Relaxed structures: TeS

Biaxial strain was applied to TeS in the (001) plane. Positive strain is tensile. The atoms and the rest of the lattice relaxed, so that the only stress is the imposed one.

TeS (P1), relaxed in optPBE-vdW (VASP):
6
Lattice="2.0039 -3.8175 0.015 4.4633 0.0533 0.0081 0.1823 -0.0663 10.4792" pbc="T T T"
S 1.967 -2.082 1.752
Te 4.776 -2.829 3.519
Te 4.575 -0.061 5.474
S 2.089 -2.096 7.265
S 5.246 -2.81 8.723
Te 4.665 -0.058 10.475

TeS (P1), -1% biaxial strain in the (001) plane, relaxed in PBEsol (our DFT code):
6
Lattice="1.9018 -3.548 0.0026 4.1346 -0.0039 0.0015 0.1542 -0.0381 10.5524" pbc="T T T"
S 1.865 -1.873 1.741
Te 4.352 -2.665 3.523
Te 4.233 -0.166 5.511
S 1.988 -1.873 7.306
S 4.846 -2.619 8.788
Te 0.248 -0.159 10.539

TeS (P1), -1% biaxial strain in the (001) plane, relaxed in optPBE-vdW (VASP):
6
Lattice="1.9841 -3.7778 0.0157 4.4198 0.0528 0.0107 0.1876 -0.0652 10.5353" pbc="T T T"
S 1.95 -2.051 1.76
Te 4.72 -2.799 3.541
Te 4.536 -0.071 5.506
S 2.078 -2.066 7.306
S 5.196 -2.778 8.773
Te 0.215 -0.118 10.522

TeS (P1), -1% biaxial strain in the (001) plane, relaxed in r2SCAN (our DFT code) (doubtful: it relaxed to a cell whose proportions differ from the given one's by over 8%):
6
Lattice="2.022 -3.8734 0.0157 4.5286 0.0668 -0.0039 0.1541 -0.086 10.3046" pbc="T T T"
S 1.97 -2.155 1.725
Te 4.893 -2.861 3.446
Te 4.614 0 5.373
S 2.074 -2.172 7.148
S 5.307 -2.876 8.564
Te 4.665 -0.035 10.287

TeS (P1), -2% biaxial strain in the (001) plane, relaxed in PBEsol (our DFT code):
6
Lattice="1.8826 -3.5121 0.0032 4.0928 -0.0038 0.0036 0.158 -0.0365 10.6242" pbc="T T T"
S 1.847 -1.848 1.75
Te 4.301 -2.637 3.549
Te 4.192 -0.171 5.552
S 1.976 -1.845 7.359
S 4.797 -2.588 8.851
Te 0.261 -0.167 10.609

TeS (P1), -2% biaxial strain in the (001) plane, relaxed in optPBE-vdW (VASP):
6
Lattice="1.9641 -3.7397 0.0163 4.3752 0.0523 0.0132 0.1931 -0.0635 10.5944" pbc="T T T"
S 1.934 -2.022 1.768
Te 4.664 -2.77 3.564
Te 4.496 -0.08 5.54
S 2.065 -2.037 7.349
S 5.145 -2.746 8.826
Te 0.23 -0.125 10.58

TeS (P1), -2% biaxial strain in the (001) plane, relaxed in r2SCAN (our DFT code) (doubtful: it relaxed to a cell whose proportions differ from the given one's by over 8%):
6
Lattice="2.0016 -3.8342 0.0173 4.4828 0.0661 0.0011 0.165 -0.0843 10.3508" pbc="T T T"
S 1.954 -2.126 1.733
Te 4.836 -2.832 3.468
Te 4.577 -0.008 5.403
S 2.066 -2.141 7.182
S 5.259 -2.845 8.609
Te 4.637 -0.042 10.337

TeS (P1), -3% biaxial strain in the (001) plane, relaxed in PBEsol (our DFT code):
6
Lattice="1.8633 -3.4763 0.0037 4.051 -0.0038 0.0051 0.1599 -0.036 10.6987" pbc="T T T"
S 1.829 -1.82 1.759
Te 4.249 -2.61 3.577
Te 4.152 -0.18 5.593
S 1.96 -1.818 7.414
S 4.745 -2.556 8.916
Te 0.274 -0.177 10.681

TeS (P1), -3% biaxial strain in the (001) plane, relaxed in optPBE-vdW (VASP):
6
Lattice="1.944 -3.7015 0.0174 4.3305 0.0518 0.0162 0.1994 -0.0629 10.6597" pbc="T T T"
S 1.916 -1.994 1.777
Te 4.607 -2.743 3.589
Te 4.454 -0.088 5.578
S 2.055 -2.009 7.396
S 5.095 -2.714 8.886
Te 0.245 -0.133 10.644

TeS (P1), -3% biaxial strain in the (001) plane, relaxed in r2SCAN (our DFT code) (doubtful: it relaxed to a cell whose proportions differ from the given one's by over 8%):
6
Lattice="1.9811 -3.7951 0.0193 4.437 0.0655 0.0057 0.1743 -0.0847 10.4012" pbc="T T T"
S 1.939 -2.096 1.741
Te 4.778 -2.804 3.491
Te 4.538 -0.02 5.434
S 2.056 -2.112 7.22
S 5.209 -2.814 8.658
Te 4.608 -0.049 10.39

TeS (P1), -3% biaxial strain in the (001) plane, other dimensions held, relaxed in PBEsol (our DFT code):
6
Lattice="1.8634 -3.4763 0.0015 4.0511 -0.0038 -0.0003 0.1466 -0.0366 10.4842" pbc="T T T"
S 1.832 -1.808 1.72
Te 4.233 -2.61 3.496
Te 4.153 -0.189 5.484
S 1.963 -1.8 7.267
S 4.716 -2.558 8.728
Te 0.266 -0.2 10.463

TeS (P1), -3% biaxial strain in the (001) plane, other dimensions held, relaxed in optPBE-vdW (VASP):
6
Lattice="1.944 -3.7015 0.0144 4.3305 0.0518 0.0079 0.1773 -0.0649 10.4789" pbc="T T T"
S 1.915 -1.984 1.747
Te 4.584 -2.744 3.517
Te 4.452 -0.099 5.478
S 2.049 -1.996 7.269
S 5.067 -2.714 8.723
Te 0.228 -0.15 10.463

TeS (P1), -3% biaxial strain in the (001) plane, other dimensions held, relaxed in r2SCAN (our DFT code) (doubtful: it relaxed to a cell whose proportions differ from the given one's by over 8%):
6
Lattice="1.9812 -3.7951 0.0141 4.4371 0.0655 -0.0065 0.1437 -0.0846 10.2641" pbc="T T T"
S 1.933 -2.09 1.717
Te 4.754 -2.804 3.429
Te 4.531 -0.028 5.352
S 2.044 -2.102 7.121
S 5.177 -2.81 8.524
Te 4.58 -0.061 10.243
